Relaxed structures from a DFT study of gaseous MoCl2(NH2); name: amidodichloromolybdenum

They can include metastable forms and fragments. An ion may have rearranged or come apart. Learned potentials proposed many of the starting structures.

The neutral form of MoCl2(NH2) (2 Cl, 2 H, 1 Mo and 1 N atoms, quartet), relaxed in ωB97X-D3(BJ):
6
pbc="F F F"
Mo -0.016 -0.231 -0.753
Cl 0.609 -2.366 -1.215
Cl -0.685 1.284 -2.309
N 0.023 0.326 1.061
H 0.826 0.744 1.514
H -0.756 0.243 1.702

The cation of MoCl2(NH2) (2 Cl, 2 H, 1 Mo and 1 N atoms, charge +1, triplet), relaxed in ωB97X-D3(BJ):
6
pbc="F F F"
Mo -0.19 -0.364 -0.641
Cl 1.293 -1.692 -1.521
Cl -1.39 0.723 -2.096
N 0.037 0.297 1.069
H 0.745 -0.035 1.726
H -0.496 1.073 1.463

The anion of MoCl2(NH2) (2 Cl, 2 H, 1 Mo and 1 N atoms, charge -1, quintet), relaxed in ωB97X-D3(BJ):
6
pbc="F F F"
Mo -0.15 -0.419 -0.923
Cl 1.055 -2.505 -0.639
Cl -1.35 1.367 -2.042
N -0.068 0.302 0.957
H 0.665 -0.048 1.563
H -0.152 1.304 1.083
